Relaxed surfaces of Ti13Nb4N15O4 (P-3m1)

Miller indices refer to the conventional cell with roughly a = 3.0 Å, c = 47.4 Å. A slab's termination, or an adsorbate's site, needn't be the most stable one. Unless it was free, the lattice is the bulk crystal's, which may come from another functional.

A (0001) slab (15 N, 4 Nb, 4 O and 13 Ti atoms), relaxed in RPBE with the first 30 atoms held:
36
Lattice="2.9901 0 0 -1.495 2.5895 0 0 0 59.4107" pbc="T T F"
Ti 0 0 11.153
N 0 1.726 12.352
Ti 1.495 0.863 13.612
N 0 0 14.838
Ti 0 1.726 16.057
N 1.495 0.863 17.287
Ti 0 0 18.521
N 0 1.726 19.756
Ti 1.495 0.863 20.985
N 0 0 22.205
Ti 0 1.726 23.431
N 1.495 0.863 24.691
Ti 0 0 25.889
N 0 1.726 27.117
Nb 1.495 0.863 28.486
O 0 1.726 29.653
O 0 0 32.201
Nb 0 1.726 33.366
N 0 0 34.738
Ti 1.495 0.863 35.966
N 0 1.726 37.168
Ti 0 0 38.424
N 1.495 0.863 39.652
Ti 0 1.726 40.877
N 0 0 42.111
Ti 1.495 0.863 43.345
N 0 1.726 44.57
Ti 0 0 45.798
N 1.495 0.863 47.054
Ti 0 1.726 48.256
O 1.495 0.863 7.357
Nb 0 1.726 8.529
N 1.495 0.863 9.908
N 0 0 49.501
Nb 1.495 0.863 50.882
O 0 0 52.054

A (0001) slab with H added as an adsorbate (1 H, 45 N, 12 Nb, 12 O and 39 Ti atoms), relaxed in RPBE with the first 99 atoms held:
109
Lattice="0 5.179 0 -4.4851 2.5895 0 0 0 59.4107" pbc="T T F"
O -1.495 0.863 6.107
O -2.99 3.453 6.107
O 0 3.453 6.107
Nb -2.99 1.726 7.279
Nb 0 1.726 7.279
Nb -1.495 4.316 7.279
N -1.495 0.863 8.658
N -2.99 3.453 8.658
N 0 3.453 8.658
Ti 0 0 9.903
Ti -1.495 2.589 9.903
Ti -2.99 5.179 9.903
N -2.99 1.726 11.102
N 0 1.726 11.102
N -1.495 4.316 11.102
Ti -1.495 0.863 12.362
Ti -2.99 3.453 12.362
Ti 0 3.453 12.362
N 0 0 13.588
N -1.495 2.589 13.588
N -2.99 5.179 13.588
Ti -2.99 1.726 14.807
Ti 0 1.726 14.807
Ti -1.495 4.316 14.807
N -1.495 0.863 16.037
N -2.99 3.453 16.037
N 0 3.453 16.037
Ti 0 0 17.271
Ti -1.495 2.589 17.271
Ti -2.99 5.179 17.271
N -2.99 1.726 18.506
N 0 1.726 18.506
N -1.495 4.316 18.506
Ti -1.495 0.863 19.735
Ti -2.99 3.453 19.735
Ti 0 3.453 19.735
N 0 0 20.955
N -1.495 2.589 20.955
N -2.99 5.179 20.955
Ti -2.99 1.726 22.181
Ti 0 1.726 22.181
Ti -1.495 4.316 22.181
N -1.495 0.863 23.441
N -2.99 3.453 23.441
N 0 3.453 23.441
Ti 0 0 24.639
Ti -1.495 2.589 24.639
Ti -2.99 5.179 24.639
N -2.99 1.726 25.867
N 0 1.726 25.867
N -1.495 4.316 25.867
Nb -1.495 0.863 27.236
Nb -2.99 3.453 27.236
Nb 0 3.453 27.236
O -2.99 1.726 28.403
O 0 1.726 28.403
O -1.495 4.316 28.403
O 0 0 30.951
O -1.495 2.589 30.951
O -2.99 5.179 30.951
Nb -2.99 1.726 32.116
Nb 0 1.726 32.116
Nb -1.495 4.316 32.116
N 0 0 33.488
N -1.495 2.589 33.488
N -2.99 5.179 33.488
Ti -1.495 0.863 34.716
Ti -2.99 3.453 34.716
Ti 0 3.453 34.716
N -2.99 1.726 35.918
N 0 1.726 35.918
N -1.495 4.316 35.918
Ti 0 0 37.174
Ti -1.495 2.589 37.174
Ti -2.99 5.179 37.174
N -1.495 0.863 38.402
N -2.99 3.453 38.402
N 0 3.453 38.402
Ti -2.99 1.726 39.627
Ti 0 1.726 39.627
Ti -1.495 4.316 39.627
N 0 0 40.861
N -1.495 2.589 40.861
N -2.99 5.179 40.861
Ti -1.495 0.863 42.095
Ti -2.99 3.453 42.095
Ti 0 3.453 42.095
N -2.99 1.726 43.32
N 0 1.726 43.32
N -1.495 4.316 43.32
Ti 0 0 44.548
Ti -1.495 2.589 44.548
Ti -2.99 5.179 44.548
N -1.495 0.863 45.804
N -2.99 3.453 45.804
N 0 3.453 45.804
Ti -2.99 1.726 47.006
Ti 0 1.726 47.006
Ti -1.495 4.316 47.006
N 0 0 48.332
N -1.495 2.589 48.28
N -2.99 5.179 48.28
Nb -1.53 0.883 49.654
Nb 0 3.412 49.654
Nb -2.955 3.473 49.654
O -1.495 2.589 50.869
O -2.99 5.179 50.869
O 0 0 50.994
H 0 0 51.965

A (0001) slab with H added as an adsorbate (1 H, 45 N, 12 Nb, 12 O and 39 Ti atoms), relaxed in RPBE with the first 99 atoms held:
109
Lattice="0 5.179 0 -4.4851 2.5895 0 0 0 59.4107" pbc="T T F"
O 0 0 6.107
O -1.495 2.589 6.107
O -2.99 5.179 6.107
Nb -1.495 0.863 7.279
Nb -2.99 3.453 7.279
Nb 0 3.453 7.279
N 0 0 8.659
N -1.495 2.589 8.659
N -2.99 5.179 8.659
Ti -2.99 1.726 9.904
Ti 0 1.726 9.904
Ti -1.495 4.316 9.904
N -1.495 0.863 11.107
N -2.99 3.453 11.107
N 0 3.453 11.107
Ti 0 0 12.363
Ti -1.495 2.589 12.363
Ti -2.99 5.179 12.363
N -2.99 1.726 13.591
N 0 1.726 13.591
N -1.495 4.316 13.591
Ti -1.495 0.863 14.816
Ti -2.99 3.453 14.816
Ti 0 3.453 14.816
N 0 0 16.05
N -1.495 2.589 16.05
N -2.99 5.179 16.05
Ti -2.99 1.726 17.284
Ti 0 1.726 17.284
Ti -1.495 4.316 17.284
N -1.495 0.863 18.508
N -2.99 3.453 18.508
N 0 3.453 18.508
Ti 0 0 19.737
Ti -1.495 2.589 19.737
Ti -2.99 5.179 19.737
N -2.99 1.726 20.993
N 0 1.726 20.993
N -1.495 4.316 20.993
Ti -1.495 0.863 22.195
Ti -2.99 3.453 22.195
Ti 0 3.453 22.195
N 0 0 23.423
N -1.495 2.589 23.423
N -2.99 5.179 23.423
Nb -2.99 1.726 24.795
Nb 0 1.726 24.795
Nb -1.495 4.316 24.795
O 0 0 25.959
O -1.495 2.589 25.959
O -2.99 5.179 25.959
O -2.99 1.726 28.508
O 0 1.726 28.508
O -1.495 4.316 28.508
Nb -1.495 0.863 29.674
Nb -2.99 3.453 29.674
Nb 0 3.453 29.674
N -2.99 1.726 31.043
N 0 1.726 31.043
N -1.495 4.316 31.043
Ti 0 0 32.271
Ti -1.495 2.589 32.271
Ti -2.99 5.179 32.271
N -1.495 0.863 33.47
N -2.99 3.453 33.47
N 0 3.453 33.47
Ti -2.99 1.726 34.73
Ti 0 1.726 34.73
Ti -1.495 4.316 34.73
N 0 0 35.956
N -1.495 2.589 35.956
N -2.99 5.179 35.956
Ti -1.495 0.863 37.175
Ti -2.99 3.453 37.175
Ti 0 3.453 37.175
N -2.99 1.726 38.405
N 0 1.726 38.405
N -1.495 4.316 38.405
Ti 0 0 39.639
Ti -1.495 2.589 39.639
Ti -2.99 5.179 39.639
N -1.495 0.863 40.874
N -2.99 3.453 40.874
N 0 3.453 40.874
Ti -2.99 1.726 42.103
Ti 0 1.726 42.103
Ti -1.495 4.316 42.103
N 0 0 43.322
N -1.495 2.589 43.322
N -2.99 5.179 43.322
Ti -1.495 0.863 44.549
Ti -2.99 3.453 44.549
Ti 0 3.453 44.549
N -2.99 1.726 45.809
N 0 1.726 45.809
N -1.495 4.316 45.809
Ti 0 0 47.007
Ti -1.495 2.589 47.007
Ti -2.99 5.179 47.007
N -1.495 0.863 48.331
N -2.99 3.453 48.28
N 0 3.453 48.28
Nb -3.025 1.746 49.653
Nb -4.45 4.336 49.653
Nb -1.495 4.276 49.653
O -2.99 3.453 50.869
O 0 3.453 50.869
O -1.495 0.863 50.994
H -1.496 0.864 51.965
